Relaxed structures: Pm-3m Sr3SnO(111) on R-3m PdCoO2(0001)

1 cell of Sr3SnO(111) on 7 of PdCoO2(0001), with [01-1] along [41-50]; the film is strained by +2.7% and +2.7% in the plane and −1.1% along its normal. The learned potential PET-MAD placed the film on the substrate, for up to three pairs of terminations. DFT then relaxed up to 6 Å on each side of the interface, with the rest of the substrate held and the rest of the film rigid, and the same atoms of each slab alone.

The interface (14 Co, 32 O, 14 Pd, 4 Sn and 12 Sr atoms), relaxed in r2SCAN+rVV10:
76
Lattice="-1.4085 7.3188 0 -5.634 -4.8792 0 0 0 34.56" pbc="T T F"
Pd -5.624 -4.865 6.555
Pd -4.216 -2.426 6.555
Pd -5.624 0.014 6.555
Pd -2.807 0.014 6.555
Pd -4.216 2.454 6.555
Pd -1.399 2.454 6.555
Pd -2.807 4.893 6.555
O -4.228 -2.437 8.62
O -5.636 0.003 8.62
O -2.819 0.003 8.62
O -0.002 0.003 8.62
O -4.228 2.442 8.62
O -1.411 2.442 8.62
O -2.819 4.882 8.62
Co -5.637 -1.624 9.559
Co -2.82 -1.624 9.559
Co -4.229 0.815 9.559
Co -1.411 0.815 9.559
Co -5.637 3.255 9.559
Co -2.82 3.255 9.559
Co -1.411 5.695 9.559
O -5.636 -3.251 10.514
O -4.228 -0.811 10.514
O -1.411 -0.811 10.514
O -5.636 1.628 10.514
O -2.82 1.628 10.514
O -4.228 4.068 10.514
O -1.411 4.068 10.514
Pd -5.632 -3.251 12.506
Pd -4.229 -0.818 12.511
Pd -1.417 -0.81 12.511
Pd -5.638 1.627 12.504
Pd -2.823 1.622 12.506
Pd -4.224 4.07 12.511
Pd -1.416 4.072 12.506
O -5.626 -3.253 14.498
O -4.229 -0.829 14.511
O -1.426 -0.807 14.51
O -5.638 1.626 14.493
O -2.827 1.616 14.497
O -4.218 4.074 14.511
O -1.419 4.077 14.498
Co -5.641 -0.002 15.441
Co -0.005 0.003 15.44
Co -4.227 2.439 15.44
Co -1.413 2.44 15.438
Co -4.225 -2.452 15.472
Co -2.835 0.002 15.471
Co -2.813 4.89 15.472
O -4.267 0.801 16.448
O -1.405 5.732 16.449
O -5.64 -1.667 16.455
O -2.822 -1.626 16.492
O -1.448 0.834 16.452
O -5.609 3.226 16.451
O -2.786 3.272 16.456
Sr -5.642 -3.984 18.327
Sr -6.422 -0.444 18.327
Sr -3.474 1.996 18.329
Sn -2.824 -1.61 18.639
O -1.422 2.444 19.837
Sr -4.971 -2.021 21.309
Sr -2.102 0.426 21.302
Sn -5.646 1.636 21.301
Sr -2.828 4.037 21.309
O -2.83 -1.622 22.667
Sn -1.422 2.447 24.087
Sr -4.243 0.016 24.259
Sr -4.944 3.659 24.263
Sr -2.12 6.109 24.26
O -5.646 1.63 25.678
Sn -2.828 -1.622 26.975
Sr -5.689 -4.009 27.275
Sr -6.369 -0.461 27.27
Sr -3.474 2.051 27.269
O -1.426 2.449 28.039

The strained slab of Pm-3m Sr3SnO(111) alone (4 O, 4 Sn and 12 Sr atoms), relaxed in r2SCAN+rVV10:
20
Lattice="-1.4085 7.3188 0 -5.634 -4.8792 0 0 0 23.04" pbc="T T F"
Sr -5.676 -4.028 6.67
Sn -2.837 -1.629 6.662
Sr -6.365 -0.435 6.674
Sr -3.499 2.052 6.67
O -1.425 2.446 7.901
Sn -5.651 1.635 9.366
Sr -4.923 -2.023 9.628
Sr -2.14 0.389 9.624
Sr -2.851 4.093 9.628
O -2.835 -1.618 10.955
Sn -1.427 2.45 12.403
Sr -4.248 0.018 12.575
Sr -4.949 3.661 12.578
Sr -2.125 6.111 12.576
O -5.651 1.632 13.993
Sn -2.833 -1.619 15.291
Sr -5.695 -4.007 15.591
Sr -6.374 -0.459 15.586
Sr -3.48 2.053 15.584
O -1.431 2.451 16.354

The interface (14 Co, 32 O, 14 Pd, 4 Sn and 12 Sr atoms), relaxed in r2SCAN+rVV10:
76
Lattice="-1.4085 7.3188 0 -5.634 -4.8792 0 0 0 35.84" pbc="T T F"
O -5.633 -1.619 6.931
O -2.816 -1.619 6.931
O -4.225 0.821 6.931
O -1.407 0.821 6.931
O -5.633 3.26 6.931
O -2.816 3.26 6.931
O -1.407 5.7 6.931
Co -5.634 -3.245 7.797
Co -4.226 -0.806 7.797
Co -1.409 -0.806 7.797
Co -5.634 1.634 7.797
Co -2.817 1.634 7.797
Co -4.226 4.073 7.797
Co -1.409 4.073 7.797
O -5.633 -4.872 8.784
O -4.224 -2.432 8.784
O -5.633 0.007 8.784
O -2.816 0.007 8.784
O -4.224 2.447 8.784
O -1.407 2.447 8.784
O -2.816 4.886 8.784
Pd -5.631 -4.877 10.747
Pd -4.223 -2.437 10.747
Pd -5.631 0.003 10.747
Pd -2.814 0.003 10.747
Pd -4.223 2.442 10.747
Pd -1.406 2.442 10.747
Pd -2.814 4.882 10.747
O -4.221 -2.438 12.732
O -5.632 -0.002 12.732
O -2.817 0.001 12.732
O -7.04 2.439 12.729
O -4.209 2.446 12.746
O -1.419 2.449 12.745
O -2.816 4.864 12.745
Co -5.628 -1.62 13.697
Co -2.821 -1.626 13.698
Co -4.221 0.808 13.698
Co -1.415 0.814 13.692
Co -5.626 3.258 13.693
Co -2.815 3.254 13.733
Co -1.403 5.684 13.694
O -5.622 -3.256 14.617
O -4.224 -0.813 14.644
O -1.409 -0.805 14.621
O -5.641 1.62 14.625
O -2.819 1.601 14.689
O -4.244 4.082 14.69
O -1.384 4.075 14.691
Pd -5.787 -3.299 16.72
Pd -1.278 -0.915 16.736
Pd -5.587 1.79 16.749
Pd -4.234 -0.817 16.871
Pd -2.87 1.634 16.872
Pd -1.397 4.005 16.883
Pd -4.185 4.119 16.881
Sn -2.844 3.228 18.999
Sr -4.75 -2.854 19.192
Sr -2.272 -0.266 19.193
Sr -5.758 0.603 19.199
O -4.261 -0.84 20.758
Sn -0.037 -0.021 22.069
Sr -2.823 -2.412 22.205
Sr -3.62 1.198 22.202
Sr -0.713 3.578 22.199
O -2.855 3.228 23.557
Sn -4.263 -0.837 24.978
Sr -2.146 5.27 25.149
Sr -1.441 1.599 25.151
Sr -4.975 2.819 25.153
O -0.041 -0.027 26.568
Sn -2.856 3.226 27.866
Sr -4.946 -2.809 28.166
Sr -2.212 -0.446 28.161
Sr -5.632 0.743 28.159
O -4.264 -0.833 28.929

The interface (14 Co, 32 O, 14 Pd, 4 Sn and 12 Sr atoms), relaxed in r2SCAN+rVV10:
76
Lattice="-1.4085 7.3188 0 -5.634 -4.8792 0 0 0 34.56" pbc="T T F"
O -5.633 -1.619 6.706
O -2.816 -1.619 6.706
O -4.225 0.821 6.706
O -1.407 0.821 6.706
O -5.633 3.26 6.706
O -2.816 3.26 6.706
O -1.407 5.7 6.706
Co -5.634 -3.245 7.572
Co -4.226 -0.806 7.572
Co -1.409 -0.806 7.572
Co -5.634 1.634 7.572
Co -2.817 1.634 7.572
Co -4.226 4.073 7.572
Co -1.409 4.073 7.572
O -5.633 -4.872 8.559
O -4.224 -2.432 8.559
O -5.633 0.007 8.559
O -2.816 0.007 8.559
O -4.224 2.447 8.559
O -1.407 2.447 8.559
O -2.816 4.886 8.559
Pd -5.631 -4.877 10.522
Pd -4.223 -2.437 10.522
Pd -5.631 0.003 10.522
Pd -2.814 0.003 10.522
Pd -4.223 2.442 10.522
Pd -1.406 2.442 10.522
Pd -2.814 4.882 10.522
O -4.216 -2.443 12.513
O -5.631 0 12.5
O -2.8 -0.001 12.519
O -0.002 0.013 12.519
O -4.223 2.447 12.513
O -1.413 2.429 12.519
O -2.82 4.875 12.513
Co -5.626 -1.631 13.463
Co -2.81 -1.626 13.481
Co -4.221 0.819 13.463
Co -1.405 0.813 13.502
Co -2.815 3.25 13.481
Co -5.633 3.255 13.481
Co -1.411 5.691 13.463
O -4.233 -0.813 14.393
O -5.626 1.617 14.394
O -1.399 4.075 14.394
O -5.615 -3.241 14.455
O -1.403 -0.832 14.454
O -2.832 1.634 14.455
O -4.222 4.066 14.463
Pd -4.194 -0.66 16.517
Pd -5.779 1.57 16.517
Pd -1.288 3.967 16.519
Pd -4.221 4.066 16.485
Pd -5.639 -3.309 16.614
Pd -1.447 -0.776 16.614
Pd -2.757 1.641 16.613
O -4.221 4.067 18.498
Sn -1.403 0.818 18.795
Sr -4.437 -1.778 19.018
Sr -4.683 1.92 19.015
Sr -2.132 4.738 19.021
O -5.622 0.009 20.773
Sr -3.511 0.323 22.017
Sr -0.769 2.912 22.027
Sr -1.312 6.558 22.018
Sn -4.213 4.072 22.23
O -1.397 0.819 23.544
Sr -4.938 -3.657 24.963
Sr -2.091 -1.194 24.963
Sr -2.794 2.429 24.968
Sn -5.624 0.01 25.148
O -4.211 4.07 26.649
Sr -4.192 -1.638 27.893
Sn -1.392 0.814 27.854
Sr -4.914 2.068 27.897
Sr -2.123 4.473 27.896

The strained slab of Pm-3m Sr3SnO(111) alone (4 O, 4 Sn and 12 Sr atoms), relaxed in r2SCAN+rVV10:
20
Lattice="-1.4085 7.3188 0 -5.634 -4.8792 0 0 0 23.04" pbc="T T F"
O -4.209 4.075 6.7
Sr -4.167 -1.667 7.438
Sr -4.892 2.102 7.434
Sr -2.158 4.466 7.433
Sn -1.395 0.817 7.747
O -5.619 0.005 9.075
Sr -3.51 0.412 10.421
Sr -0.689 2.857 10.422
Sr -1.392 6.511 10.419
Sn -4.21 4.072 10.69
O -1.393 0.817 11.997
Sr -4.934 -3.659 13.416
Sr -2.087 -1.196 13.416
Sr -2.79 2.426 13.421
Sn -5.62 0.008 13.601
O -4.207 4.068 15.101
Sr -4.188 -1.64 16.346
Sn -1.388 0.812 16.306
Sr -2.119 4.47 16.349
Sr -4.91 2.066 16.35
